Relaxed structures from a DFT study of the coincidence interface of Si-terminated NiSi2(111) with Si-terminated 3C-SiC(111)

They can include metastable forms and reference structures, such as a clean host or a free molecule. Learned potentials proposed many of the starting structures, and made any amorphous part.

A slab (C52Ni26Si104), relaxed in r2SCAN with the first 26 atoms held:
182
Lattice="11.424 0 0 -5.712 9.8935 0 0 0 30.4452" pbc="T T F"
Si 0 0 23.816
Si 3.076 0.761 23.816
Si 6.151 1.522 23.816
Si 9.227 2.283 23.816
Si 0.879 3.044 23.816
Si 3.954 3.805 23.816
Si 7.03 4.566 23.816
Si -1.318 5.327 23.816
Si 1.758 6.088 23.816
Si 4.833 6.849 23.816
Si -3.515 7.61 23.816
Si -0.439 8.371 23.816
Si 2.636 9.132 23.816
C 9.666 0.507 24.445
C 1.318 1.268 24.445
C 4.394 2.029 24.445
C 7.47 2.79 24.445
C -0.879 3.552 24.445
C 2.197 4.313 24.445
C 5.273 5.074 24.445
C -3.076 5.835 24.445
C 0 6.596 24.445
C 3.076 7.357 24.445
C 6.151 8.118 24.445
C -2.197 8.879 24.445
C 0.879 9.64 24.445
Si -0.41 2.69 6.678
Si 3.394 2.694 6.719
Si 7.178 2.687 6.723
Si -2.307 5.996 6.71
Si 1.499 5.993 6.682
Si 5.304 5.999 6.689
Si -4.213 9.294 6.688
Si -0.423 9.292 6.716
Si 3.381 9.29 6.666
Ni 5.292 8.195 7.346
Ni 1.495 1.604 7.383
Ni 9.085 1.594 7.36
Ni -0.4 4.889 7.382
Ni 3.403 4.905 7.38
Ni 7.209 4.896 7.396
Ni -2.312 8.183 7.399
Ni 1.489 8.189 7.371
Ni 5.28 1.591 7.452
Si 3.363 0.476 8.148
Si 7.196 0.475 8.102
Si 11.007 0.499 8.058
Si 1.504 3.797 8.105
Si 5.293 3.806 8.094
Si 9.129 3.786 8.074
Si -0.401 7.087 8.107
Si 3.398 7.108 8.1
Si 7.188 7.117 8.091
Si 1.474 1.573 9.722
Si 5.229 1.556 9.747
Si 9.088 1.571 9.663
Si -0.367 4.86 9.688
Si 3.41 4.912 9.676
Si 7.221 4.897 9.669
Si -2.337 8.193 9.717
Si 1.486 8.19 9.684
Si 5.304 8.242 9.684
Ni 10.971 0.524 10.338
Ni 1.541 3.816 10.45
Ni 5.303 3.825 10.432
Ni 9.158 3.78 10.422
Ni 3.383 7.113 10.448
Ni 7.167 7.094 10.42
Ni 3.318 0.444 10.486
Ni 7.15 0.449 10.454
Ni -0.375 7.058 10.453
Si 7.22 2.683 11.047
Si -2.335 6 11.094
Si 3.4 2.637 11.218
Si -0.315 2.623 11.322
Si 1.542 5.985 11.309
Si 5.273 6.038 11.259
Si -0.502 9.259 11.344
Si 3.464 9.333 11.268
Si -4.411 9.461 11.611
Si 7.142 7.163 12.745
Si 7.141 0.418 12.764
Si -2.143 3.732 12.752
Si 1.649 3.767 12.817
Si 5.392 3.89 12.757
Si -0.378 7.023 12.779
Si 3.465 7.215 12.804
Ni 7.295 2.672 13.248
Ni -2.307 5.933 13.302
Ni 3.59 2.72 13.436
Ni 3.366 9.39 13.544
Ni 5.282 6.145 13.603
Ni -0.144 2.736 13.652
Ni 1.592 6.014 13.668
Si -0.122 0.357 13.781
Ni -0.491 9.08 13.758
Si 3.219 0.579 14.013
Si 7.212 4.877 14.043
Si 5.473 1.534 14.107
Si 9.237 1.716 14.088
Si -2.615 8.097 14.1
Si -0.4 4.919 14.161
Si 3.53 4.866 14.165
Si 1.555 8.225 14.188
Si 4.904 6.759 16.11
Si 0.758 2.995 16.181
Si 1.74 6.08 16.174
Si -0.407 8.455 16.242
Si -5.687 9.878 16.196
Si 3.067 0.77 16.348
Si 3.894 3.83 16.334
Si -1.277 5.312 16.337
Si -3.417 7.65 16.307
Si 2.648 9.089 16.268
Si 6.112 1.56 16.361
Si 9.191 2.238 16.358
Si 7.053 4.57 16.351
C 3.122 7.302 16.809
C 6.191 8.092 16.782
C 9.683 0.455 16.892
C 1.295 1.263 16.871
C 4.351 2.067 16.946
C 7.454 2.793 16.93
C -0.931 3.518 16.944
C 2.103 4.292 16.851
C 5.286 5.044 16.913
C -3.033 5.85 16.898
C 0.011 6.644 16.859
C 0.903 9.681 16.916
C -2.148 8.915 16.968
Si 3.098 7.326 18.736
Si 6.161 8.104 18.733
Si 9.675 0.477 18.792
Si 1.302 1.269 18.777
Si 4.375 2.049 18.833
Si 7.464 2.791 18.829
Si -0.896 3.537 18.819
Si 2.151 4.303 18.767
Si 5.274 5.066 18.799
Si -3.056 5.843 18.807
Si 0.01 6.617 18.775
Si -2.173 8.891 18.831
Si 0.893 9.652 18.808
C 4.846 0.271 19.419
C 7.924 1.013 19.407
C -0.446 1.76 19.401
C 2.61 2.54 19.399
C 5.709 3.299 19.423
C 8.781 4.062 19.417
C 0.419 4.828 19.389
C 3.502 5.56 19.37
C 6.599 6.342 19.379
C -1.741 7.11 19.408
C 1.341 7.864 19.372
C 4.407 8.596 19.365
C -3.957 9.383 19.374
Si 4.84 0.259 21.315
Si 7.918 1.011 21.309
Si -0.442 1.767 21.303
Si 2.624 2.538 21.302
Si 5.711 3.3 21.317
Si 8.785 4.061 21.314
Si 0.434 4.824 21.297
Si 3.508 5.573 21.286
Si 6.593 6.345 21.292
Si -1.749 7.104 21.308
Si 1.331 7.861 21.288
Si 4.4 8.609 21.283
Si -3.959 9.383 21.289
C 3.071 0.76 21.88
C 6.159 1.524 21.894
C 9.229 2.283 21.89
C 0.87 3.045 21.884
C 3.948 3.803 21.885
C 7.028 4.571 21.89
C -1.319 5.329 21.891
C 1.758 6.086 21.879
C 4.832 6.839 21.874
C -3.512 7.611 21.88
C -0.428 8.373 21.883
C 2.646 9.126 21.878
C 5.71 9.884 21.88

A slab (C52Ni28Si108), relaxed in r2SCAN with the first 26 atoms held:
188
Lattice="11.424 0 0 -5.712 9.8935 0 0 0 30.4452" pbc="T T F"
Si 0 0.003 23.816
Si 3.076 0.764 23.816
Si 6.151 1.525 23.816
Si 9.227 2.286 23.816
Si 0.879 3.047 23.816
Si 3.955 3.808 23.816
Si 7.03 4.569 23.816
Si -1.318 5.33 23.816
Si 1.758 6.091 23.816
Si 4.833 6.852 23.816
Si -3.515 7.613 23.816
Si -0.439 8.374 23.816
Si 2.636 9.135 23.816
C 9.667 0.51 24.445
C 1.318 1.271 24.445
C 4.394 2.032 24.445
C 7.47 2.793 24.445
C -0.879 3.554 24.445
C 2.197 4.315 24.445
C 5.273 5.076 24.445
C -3.076 5.837 24.445
C 0 6.598 24.445
C 3.076 7.359 24.445
C 6.151 8.12 24.445
C -2.197 8.882 24.445
C 0.879 9.643 24.445
Si -1.295 2.403 6.034
Si 2.546 2.404 6.005
Si 0.643 5.727 6.038
Si -1.269 8.98 6.045
Si 6.35 2.395 6.073
Si -3.197 5.697 6.051
Si 4.456 5.724 6.066
Si -5.102 8.984 6.065
Si 2.545 9.001 6.091
Ni 0.602 1.295 6.725
Ni -1.281 4.626 6.698
Ni 2.55 4.633 6.742
Ni -3.204 7.875 6.739
Ni 4.455 1.281 6.77
Ni 8.244 1.305 6.793
Ni 6.35 4.593 6.772
Ni 0.642 7.898 6.783
Ni 4.446 7.913 6.819
Si 0.632 3.51 7.346
Si 2.523 0.198 7.38
Si 4.431 3.492 7.427
Si -1.28 6.816 7.439
Si 6.354 0.191 7.508
Si 10.136 0.214 7.516
Si 8.268 3.51 7.451
Si 2.546 6.815 7.511
Si 6.329 6.778 7.498
Si 0.598 1.306 9.011
Si 2.578 4.645 9.031
Si -1.267 4.657 8.988
Si -3.233 7.857 9.031
Si 4.444 1.254 9.052
Si 8.259 1.317 9.082
Si 6.353 4.572 9.062
Si 0.651 7.917 9.075
Si 4.437 7.916 9.108
Ni 0.643 3.547 9.638
Ni 2.487 0.16 9.683
Ni 4.434 3.459 9.759
Ni 8.317 3.532 9.804
Ni -1.293 6.856 9.795
Ni 6.377 0.181 9.901
Ni 10.123 0.239 9.929
Ni 6.294 6.729 9.887
Ni 2.567 6.845 9.913
Si 2.509 2.359 10.476
Si 6.407 2.416 10.532
Si 0.611 5.744 10.526
Si -1.203 2.46 10.637
Si -3.153 5.717 10.607
Si -5.128 8.945 10.571
Si -1.311 9.046 10.623
Si 4.406 5.604 10.722
Si 2.565 9.031 10.847
Si 0.703 3.622 11.887
Si 2.384 0.046 11.987
Si 4.534 3.352 12.085
Si 8.44 3.586 12.207
Si -1.33 6.915 12.203
Si 6.432 0.172 12.276
Si 10.146 0.26 12.345
Si 6.271 6.653 12.296
Si 2.615 6.89 12.277
Ni 2.37 2.168 12.675
Ni 6.588 2.463 12.746
Ni 0.562 5.899 12.755
Ni 6.249 8.849 12.829
Ni -1.086 2.531 12.926
Ni -3.132 5.75 12.857
Ni -1.359 9.091 12.897
Ni 4.38 5.482 13.039
Ni 2.592 9.05 13.392
Si 6.529 4.559 13.782
Si -3.255 7.904 13.783
Si 0.516 1.095 13.921
Si 8.48 1.529 13.863
Si -1.176 4.793 13.853
Si 4.516 7.686 13.884
Si 0.445 8.029 13.891
Ni 0.906 3.519 14.078
Si 3.335 3.562 14.147
Si 3.242 0.746 14.17
Si 5.412 1.375 14.178
Si 2.118 5.502 14.211
Si 0.063 0.125 16.224
Si 9.138 2.23 16.217
Si 6.958 4.573 16.2
Si -1.338 5.257 16.224
Si 4.809 6.946 16.221
Si -3.47 7.637 16.204
Si -0.339 8.309 16.244
Si 2.645 9.125 16.15
Si 0.872 3.1 16.296
Si 3.076 0.762 16.444
Si 6.101 1.468 16.38
Si 3.92 3.767 16.406
Si 1.816 6.065 16.405
C 9.673 0.496 16.808
C 7.411 2.794 16.848
C 5.231 5.119 16.832
C -3.099 5.829 16.787
C 6.19 8.185 16.789
C -0.942 3.498 16.864
C 0.005 6.53 16.867
C 3.08 7.398 16.896
C -2.129 8.85 16.867
C 0.917 9.604 16.888
C 1.338 1.322 16.963
C 4.387 2.022 17.026
C 2.198 4.305 17.033
Si 9.67 0.505 18.75
Si -3.087 5.833 18.733
Si 6.171 8.148 18.738
Si 1.319 1.29 18.837
Si 7.451 2.803 18.772
Si -0.908 3.531 18.775
Si 5.259 5.104 18.772
Si -0.007 6.565 18.786
Si 3.086 7.379 18.796
Si -2.165 8.859 18.786
Si 0.899 9.618 18.792
Si 4.393 2.03 18.882
Si 2.194 4.307 18.88
C 6.591 6.363 19.344
C 4.852 0.237 19.407
C 7.912 1.019 19.362
C -0.453 1.771 19.391
C 5.709 3.323 19.398
C 8.768 4.065 19.367
C 0.416 4.801 19.405
C 3.518 5.601 19.41
C -1.759 7.083 19.371
C 1.317 7.846 19.388
C 4.411 8.639 19.367
C -3.933 9.39 19.375
C 2.637 2.536 19.463
Si 4.842 0.243 21.311
Si 7.912 1.018 21.286
Si -0.45 1.776 21.301
Si 2.635 2.536 21.343
Si 5.716 3.314 21.307
Si 8.778 4.065 21.287
Si 0.425 4.815 21.31
Si 3.522 5.594 21.312
Si 6.592 6.354 21.278
Si -1.761 7.095 21.291
Si 1.319 7.857 21.299
Si 4.404 8.634 21.287
Si -3.947 9.384 21.294
C 0.006 0.004 21.876
C 3.082 0.754 21.89
C 6.155 1.527 21.875
C 9.22 2.289 21.875
C 0.869 3.042 21.892
C 3.958 3.814 21.893
C 7.03 4.581 21.875
C -1.328 5.325 21.881
C 1.755 6.084 21.882
C 4.841 6.861 21.877
C -3.513 7.611 21.871
C -0.439 8.361 21.881
C 2.64 9.134 21.867

A slab (C52Ni27Si106), relaxed in r2SCAN with the first 26 atoms held:
185
Lattice="11.424 0 0 -5.712 9.8935 0 0 0 30.4452" pbc="T T F"
Si 3.079 0.757 23.816
Si 6.155 1.518 23.816
Si 9.231 2.28 23.816
Si 0.882 3.041 23.816
Si 3.958 3.802 23.816
Si 7.034 4.563 23.816
Si -1.315 5.324 23.816
Si 1.761 6.085 23.816
Si 4.837 6.846 23.816
Si -3.511 7.607 23.816
Si -0.436 8.368 23.816
Si 2.64 9.129 23.816
Si -5.708 9.89 23.816
C 9.67 0.504 24.445
C 1.322 1.265 24.445
C 4.398 2.026 24.445
C 7.473 2.787 24.445
C -0.875 3.548 24.445
C 2.201 4.309 24.445
C 5.276 5.07 24.445
C -3.072 5.831 24.445
C 0.004 6.592 24.445
C 3.079 7.353 24.445
C 6.155 8.114 24.445
C -2.193 8.875 24.445
C 0.882 9.636 24.445
Si 2.081 5.524 6.446
Si 0.193 2.218 6.471
Si 3.976 2.216 6.469
Si 7.813 2.201 6.462
Si -1.707 5.513 6.452
Si 5.908 5.526 6.467
Si -3.624 8.81 6.463
Si 0.172 8.793 6.463
Si 4.007 8.806 6.463
Ni 3.982 4.427 7.142
Ni 2.096 1.132 7.19
Ni 5.88 1.099 7.151
Ni 9.716 1.124 7.187
Ni 0.193 4.422 7.156
Ni 7.82 4.41 7.155
Ni -1.714 7.696 7.176
Ni 2.074 7.71 7.158
Ni 5.905 7.696 7.217
Si 7.807 0.013 7.836
Si 5.895 3.316 7.772
Si 0.198 0.011 7.888
Si -1.695 3.323 7.883
Si 2.083 3.334 7.885
Si -3.605 6.604 7.898
Si 0.184 6.605 7.905
Si 3.975 6.625 7.876
Si -1.738 9.885 7.88
Si 5.865 1.083 9.427
Si 3.972 4.449 9.425
Si 7.839 4.404 9.436
Si 2.074 1.123 9.49
Si 9.75 1.112 9.485
Si 0.199 4.42 9.459
Si -1.741 7.69 9.478
Si 2.079 7.728 9.454
Si 5.913 7.715 9.514
Ni 5.888 3.313 10.075
Ni 0.215 0.004 10.209
Ni 7.796 0.02 10.167
Ni 3.946 6.648 10.246
Ni -1.765 9.851 10.249
Ni -1.655 3.331 10.258
Ni 2.084 3.379 10.254
Ni -3.584 6.567 10.273
Ni 0.177 6.606 10.282
Si 3.999 2.204 10.847
Si 7.797 2.239 10.834
Si 5.87 5.496 10.866
Si 0.198 8.827 10.973
Si 0.229 2.14 11.112
Si -1.695 5.505 11.138
Si 2.072 5.549 11.124
Si 4.032 8.883 11.059
Si -3.707 8.769 11.201
Si 5.857 3.3 12.433
Si 7.782 0.093 12.523
Si -1.606 3.329 12.603
Si 2.12 3.382 12.612
Si -3.639 6.502 12.636
Si 0.171 6.642 12.638
Si 3.908 6.716 12.59
Si -1.801 9.801 12.6
Ni 4.003 2.16 13.048
Ni 7.797 2.322 13.037
Ni 5.771 5.463 13.069
Ni 0.178 8.873 13.235
Ni 3.939 8.94 13.348
Ni 0.323 2.218 13.438
Ni 2.071 5.659 13.54
Ni -1.652 5.457 13.558
Ni -3.663 8.547 13.63
Si 5.937 1.228 13.922
Si 9.578 1.371 14.038
Si 3.995 4.309 13.972
Si 7.654 4.402 13.97
Si 2.336 1.03 14.07
Si 5.682 7.465 14.092
Si 2.056 7.933 14.119
Si -5.547 9.888 14.085
Si 0.293 4.368 14.166
Si -1.606 7.707 14.162
Si -1.32 5.314 16.147
Si 1.808 6.062 16.162
Si -3.49 7.71 16.244
Si 3.009 0.829 16.34
Si 6.126 1.479 16.272
Si 9.236 2.169 16.3
Si 0.816 3.098 16.289
Si 3.98 3.848 16.289
Si 7.099 4.547 16.27
Si 4.944 6.893 16.327
Si -0.514 8.336 16.259
Si 2.616 9.011 16.295
Si 0.007 0.002 16.402
C 7.475 2.736 16.85
C -3.051 5.882 16.823
C 0.025 6.564 16.806
C 9.637 0.415 16.937
C 4.386 2.057 16.869
C -0.945 3.527 16.876
C 2.206 4.311 16.869
C 5.343 5.085 16.868
C 3.143 7.289 16.894
C -2.214 8.956 16.927
C 0.852 9.588 16.851
C 1.269 1.332 16.959
C 6.211 8.151 16.987
Si 0.014 6.577 18.74
Si 9.651 0.468 18.827
Si 1.302 1.297 18.839
Si 4.395 2.039 18.789
Si 7.473 2.768 18.774
Si -0.905 3.543 18.781
Si 2.202 4.31 18.782
Si 5.307 5.075 18.787
Si -3.06 5.854 18.757
Si 3.103 7.325 18.797
Si -2.199 8.906 18.813
Si 0.873 9.616 18.778
Si 6.182 8.124 18.852
C 4.841 0.262 19.392
C 7.898 0.995 19.39
C -0.465 1.771 19.406
C 2.642 2.546 19.403
C 5.724 3.294 19.378
C 8.775 4.063 19.368
C 0.435 4.808 19.366
C 3.536 5.561 19.388
C 6.615 6.341 19.401
C -1.741 7.111 19.363
C 1.331 7.842 19.365
C 4.404 8.602 19.42
C -3.948 9.41 19.43
Si 4.842 0.255 21.302
Si 7.904 1.006 21.301
Si -0.449 1.775 21.31
Si 2.643 2.54 21.308
Si 5.72 3.294 21.297
Si 8.785 4.06 21.289
Si 0.439 4.815 21.286
Si 3.525 5.57 21.3
Si 6.605 6.335 21.306
Si -1.746 7.1 21.285
Si 1.323 7.852 21.287
Si 4.397 8.613 21.318
Si -3.947 9.393 21.323
C 3.086 0.765 21.89
C 6.155 1.521 21.884
C 9.219 2.282 21.879
C 0.879 3.042 21.879
C 3.965 3.801 21.884
C 7.035 4.561 21.883
C -1.316 5.324 21.871
C 1.763 6.079 21.872
C 4.843 6.838 21.886
C -3.503 7.609 21.881
C -0.432 8.368 21.873
C 2.636 9.123 21.881
C 5.711 9.892 21.891

A slab (C52Ni27Si106), relaxed in r2SCAN with the first 26 atoms held:
185
Lattice="11.424 0 0 -5.712 9.8935 0 0 0 30.4452" pbc="T T F"
Si 3.086 0.76 23.816
Si 6.161 1.521 23.816
Si 9.237 2.282 23.816
Si 0.889 3.043 23.816
Si 3.964 3.804 23.816
Si 7.04 4.565 23.816
Si -1.308 5.326 23.816
Si 1.767 6.087 23.816
Si 4.843 6.848 23.816
Si -3.505 7.609 23.816
Si -0.43 8.37 23.816
Si 2.646 9.131 23.816
Si -5.702 9.892 23.816
C 9.676 0.506 24.445
C 1.328 1.267 24.445
C 4.404 2.028 24.445
C 7.479 2.789 24.445
C -0.869 3.55 24.445
C 2.207 4.311 24.445
C 5.282 5.072 24.445
C -3.066 5.833 24.445
C 0.01 6.594 24.445
C 3.086 7.355 24.445
C 6.161 8.116 24.445
C -2.187 8.878 24.445
C 0.889 9.639 24.445
Si 0.008 2.197 6.482
Si 3.799 2.199 6.477
Si 7.634 2.181 6.477
Si -1.876 5.496 6.463
Si 1.904 5.51 6.463
Si 5.732 5.51 6.477
Si -3.797 8.795 6.482
Si 0.002 8.777 6.463
Si 3.819 8.791 6.482
Ni 1.922 1.108 7.214
Ni 5.71 1.082 7.155
Ni 9.517 1.1 7.214
Ni 0.019 4.409 7.181
Ni 3.81 4.415 7.155
Ni 7.646 4.393 7.155
Ni -1.887 7.68 7.181
Ni 1.898 7.695 7.181
Ni 5.727 7.682 7.214
Si 5.722 3.297 7.777
Si -1.87 3.303 7.891
Si 1.911 3.314 7.891
Si -3.781 6.588 7.891
Si 0.01 6.594 7.929
Si 3.8 6.612 7.891
Si -5.702 9.892 7.891
Si -1.901 9.868 7.891
Si 1.9 9.881 7.891
Si 5.693 1.065 9.437
Si 3.804 4.437 9.437
Si 7.669 4.387 9.437
Si 1.898 1.098 9.51
Si 9.538 1.085 9.51
Si 0.03 4.399 9.481
Si -1.901 7.675 9.481
Si 1.901 7.709 9.481
Si 5.729 7.707 9.51
Ni 5.722 3.297 10.078
Ni -5.702 9.892 10.202
Ni -1.833 3.307 10.261
Ni 1.922 3.352 10.255
Ni -3.755 6.559 10.255
Ni 0.01 6.594 10.313
Ni 3.778 6.642 10.261
Ni -1.915 9.834 10.261
Ni 1.862 9.872 10.255
Si 3.838 2.188 10.857
Si 7.624 2.219 10.857
Si 5.704 5.482 10.857
Si 0.062 2.129 11.117
Si -1.871 5.482 11.118
Si 1.913 5.522 11.118
Si -3.884 8.782 11.117
Si -0.013 8.779 11.118
Si 3.851 8.872 11.117
Si 5.722 3.297 12.434
Si 7.544 0.032 12.611
Si -1.772 3.291 12.6
Si 1.983 3.351 12.611
Si 7.638 6.507 12.611
Si 3.762 6.703 12.6
Si -1.96 9.79 12.6
Si 0.01 6.594 12.669
Ni 3.882 2.148 13.058
Ni 7.636 2.278 13.058
Ni 5.647 5.464 13.058
Ni 0.178 2.215 13.441
Ni -3.867 8.639 13.441
Ni 3.719 8.929 13.441
Ni -1.82 5.411 13.502
Ni 1.95 5.601 13.502
Ni -0.1 8.771 13.502
Si 5.775 1.205 13.967
Si 3.884 4.297 13.967
Si 7.507 4.388 13.967
Si 2.192 1.045 14.06
Si 9.437 1.366 14.06
Si 5.537 7.479 14.06
Si -5.702 9.892 14.073
Si 0.145 4.361 14.174
Si -1.992 7.594 14.174
Si 1.876 7.828 14.174
Si -1.317 5.3 16.169
Si 1.794 6.092 16.169
Si -0.448 8.391 16.169
Si 2.997 0.827 16.32
Si 6.119 1.492 16.286
Si 9.223 2.171 16.32
Si 0.798 3.097 16.289
Si 3.961 3.855 16.286
Si 7.086 4.543 16.286
Si 4.946 6.891 16.32
Si -3.413 7.661 16.289
Si 2.645 9.025 16.289
Si -5.702 9.892 16.396
C 0.01 6.594 16.779
C 4.369 2.063 16.866
C 7.466 2.742 16.866
C -0.951 3.519 16.898
C 2.186 4.324 16.858
C 5.33 5.085 16.866
C -3.044 5.845 16.858
C 3.154 7.299 16.898
C -2.173 8.964 16.898
C 0.888 9.614 16.858
C 9.653 0.421 16.954
C 1.266 1.33 16.954
C 6.247 8.139 16.954
Si 0.01 6.594 18.727
Si 9.661 0.472 18.836
Si 1.306 1.297 18.836
Si 4.39 2.043 18.787
Si 7.473 2.77 18.787
Si -0.904 3.541 18.796
Si 2.195 4.317 18.778
Si 5.302 5.076 18.787
Si -3.055 5.84 18.778
Si 3.111 7.33 18.796
Si 6.199 8.121 18.836
Si -2.177 8.912 18.796
Si 0.889 9.626 18.778
C 4.852 0.268 19.387
C 7.909 1 19.4
C -0.456 1.772 19.414
C 2.639 2.551 19.4
C 5.722 3.297 19.38
C 8.779 4.057 19.387
C 0.432 4.82 19.36
C 3.534 5.564 19.387
C 6.618 6.339 19.4
C -1.738 7.116 19.36
C 1.336 7.848 19.36
C 4.419 8.602 19.414
C -3.933 9.409 19.414
Si 4.848 0.258 21.299
Si 7.912 1.008 21.306
Si -0.44 1.776 21.315
Si 2.645 2.544 21.306
Si 5.722 3.297 21.298
Si 8.79 4.059 21.299
Si 0.443 4.823 21.284
Si 3.527 5.572 21.299
Si 6.608 6.337 21.306
Si -1.741 7.105 21.284
Si 1.328 7.855 21.284
Si 4.407 8.613 21.315
Si -3.937 9.393 21.315
C 3.091 0.768 21.885
C 6.16 1.524 21.884
C 9.227 2.283 21.885
C 0.883 3.048 21.878
C 3.967 3.803 21.884
C 7.038 4.563 21.884
C -1.312 5.329 21.872
C 1.767 6.083 21.872
C 4.847 6.839 21.885
C -3.498 7.611 21.878
C -0.426 8.372 21.872
C 2.644 9.124 21.878
C -5.702 9.892 21.888

A slab (C52Ni36Si124), relaxed in r2SCAN with the first 53 atoms held:
212
Lattice="11.424 0 0 -5.712 9.8935 0 0 0 33.9346" pbc="T T F"
Si -5.708 9.89 13.906
Si 0.776 2.957 14.144
Si -3.531 7.741 14.144
Si 2.766 9.079 14.144
Si 3.042 0.821 14.17
Si 6.178 1.5 14.166
Si 9.194 2.215 14.17
Si 3.931 3.791 14.166
Si 7.038 4.592 14.166
Si -1.379 5.365 14.198
Si 1.758 6.009 14.198
Si 4.911 6.846 14.17
Si -0.368 8.403 14.198
C 9.785 0.465 14.641
C 1.231 1.185 14.641
C 6.131 8.233 14.641
C -1.005 3.548 14.746
C 2.133 4.172 14.749
C -3.157 5.958 14.749
C 3.144 7.24 14.746
C -2.128 8.987 14.746
C 1.035 9.646 14.749
C 4.431 2.074 14.818
C 7.415 2.792 14.818
C 5.301 5.017 14.818
C 0.004 6.592 14.782
Si -5.708 9.89 16.307
Si 5.716 3.294 16.356
Si -1.512 3.404 16.576
Si 1.989 3.573 16.57
Si -3.604 6.383 16.57
Si 3.522 6.873 16.576
Si -1.999 9.499 16.576
Si 1.626 9.821 16.57
Si 0.004 6.592 16.684
Ni 3.898 2.085 16.989
Ni 7.672 2.325 16.989
Ni 5.577 5.473 16.989
Ni 0.246 2.235 17.45
Ni -3.891 8.561 17.45
Ni 3.656 8.981 17.45
Ni -1.801 5.4 17.61
Ni 1.938 5.625 17.61
Ni -0.126 8.751 17.61
Si 2.005 0.93 17.894
Si 9.618 1.262 17.894
Si 5.524 7.69 17.894
Si 5.745 1.11 17.968
Si 3.809 4.361 17.968
Si 7.593 4.412 17.968
Si 0.129 4.414 18.168
Si -1.945 7.572 18.168
Si 1.827 7.79 18.168
Si 1.733 6.106 6.332
Si 0.014 0.022 6.432
Si 3.075 0.743 6.432
Si 7.058 4.533 6.357
Si 9.218 2.289 6.46
Si -0.431 8.356 6.478
Si 4.835 6.846 6.923
Si 6.182 1.536 7.004
Si 0.896 3.043 6.977
Si 3.96 3.8 6.964
Si -1.288 5.352 6.987
Si -3.482 7.6 6.976
Si 2.655 9.147 6.972
C 9.674 0.51 7.173
C 1.32 1.283 7.182
C 4.41 2.019 7.206
C 7.483 2.789 7.225
C -0.869 3.567 7.185
C 2.205 4.318 7.2
C 5.274 5.071 7.201
C -3.058 5.816 7.206
C 0.011 6.601 7.214
C 3.075 7.364 7.181
C 6.175 8.105 7.173
C -2.191 8.872 7.188
C 0.879 9.636 7.204
Si 9.659 0.497 9.1
Si 1.318 1.278 9.097
Si 7.474 2.778 9.137
Si -0.88 3.552 9.146
Si -0.001 6.593 9.132
Si 3.077 7.345 9.129
Si 6.164 8.12 9.13
Si -2.188 8.87 9.107
Si 4.393 2.029 9.168
Si 2.196 4.317 9.159
Si 5.282 5.067 9.156
Si -3.061 5.832 9.164
Si 0.883 9.633 9.166
C 4.832 0.242 9.744
C -0.458 1.779 9.692
C 8.79 4.054 9.746
C 6.607 6.337 9.746
C 1.321 7.848 9.743
C 4.403 8.605 9.701
C -3.937 9.401 9.69
C 7.914 1.002 9.757
C 2.634 2.536 9.753
C 5.721 3.299 9.768
C 0.439 4.822 9.761
C 3.513 5.581 9.753
C -1.743 7.11 9.764
Si -0.469 1.773 11.587
Si 4.413 8.596 11.589
Si -3.934 9.412 11.585
Si 4.834 0.252 11.662
Si 7.917 0.987 11.651
Si 2.619 2.542 11.653
Si 5.718 3.297 11.668
Si 8.786 4.05 11.663
Si 0.424 4.816 11.667
Si 3.52 5.576 11.663
Si 6.617 6.35 11.655
Si -1.742 7.121 11.663
Si 1.333 7.839 11.664
C -5.707 9.891 12.071
C 3.083 0.788 12.249
C 0.83 3.029 12.236
C 4.864 6.827 12.248
C -3.495 7.659 12.235
C 2.674 9.086 12.236
C 6.152 1.51 12.265
C 9.202 2.267 12.251
C 3.952 3.807 12.268
C 7.042 4.565 12.269
C -1.337 5.339 12.282
C 1.758 6.059 12.286
C -0.409 8.379 12.284
Si 3.835 2.169 19.408
Si 7.633 2.227 19.408
Si 5.683 5.487 19.408
Si 0.055 2.202 19.668
Si -3.822 8.745 19.668
Si 3.783 8.83 19.668
Si -1.873 5.466 19.806
Si 1.919 5.529 19.806
Si -0.031 8.781 19.806
Ni 1.985 1.077 20.342
Ni 5.745 1.158 20.33
Ni 9.503 1.171 20.341
Ni 3.853 4.339 20.329
Ni 7.554 4.386 20.329
Ni 5.663 7.635 20.341
Ni 0.038 4.37 20.537
Ni -1.936 7.675 20.537
Ni 1.914 7.732 20.537
Si -5.707 9.89 21.067
Si 3.847 0.011 21.177
Si 7.628 0.056 21.175
Si 1.958 3.259 21.175
Si 5.717 3.294 21.192
Si 9.496 3.316 21.177
Si 0.006 6.592 21.245
Si 3.809 6.556 21.177
Si 7.566 6.568 21.174
Si 1.946 1.098 22.688
Si 5.73 1.133 22.688
Si 9.507 1.125 22.688
Si 3.841 4.365 22.687
Si 7.584 4.384 22.688
Si 5.703 7.66 22.688
Si 0.015 4.383 22.812
Si -1.911 7.689 22.812
Si 1.916 7.704 22.812
Ni -5.705 9.89 23.393
Ni 3.844 0.016 23.504
Ni 7.619 0.028 23.509
Ni 1.94 3.283 23.508
Ni 9.496 3.31 23.504
Ni 3.817 6.558 23.504
Ni 7.597 6.573 23.508
Ni 5.718 3.294 23.551
Ni 0.007 6.592 23.553
Si 0.003 2.19 24.232
Si -3.804 8.797 24.231
Si 3.822 8.79 24.233
Si 3.824 2.194 24.317
Si 7.619 2.204 24.316
Si -1.913 5.496 24.296
Si 1.916 5.478 24.296
Si 5.713 5.485 24.316
Si 0.017 8.803 24.296
Si -5.704 9.892 25.802
Si 3.828 0.009 25.872
Si 7.616 0.013 25.873
Si 1.929 3.294 25.873
Si 5.719 3.295 25.903
Si 9.51 3.301 25.872
Si 0.007 6.593 25.903
Si 3.818 6.575 25.871
Si 7.612 6.578 25.872
Ni 0.005 2.191 26.509
Ni -3.805 8.796 26.508
Ni 3.821 8.792 26.509
Ni 3.817 2.195 26.608
Ni 7.623 2.198 26.608
Ni -1.903 5.494 26.58
Ni 1.913 5.489 26.58
Ni 5.717 5.492 26.607
Ni 0.01 8.796 26.58
Si 1.898 1.09 27.238
Si 9.539 1.089 27.237
Si 5.72 7.706 27.237
Si 5.721 1.097 27.299
Si 0.004 4.38 27.253
Si 3.814 4.393 27.299
Si 7.622 4.395 27.299
Si -1.909 7.701 27.253
Si 1.925 7.698 27.253
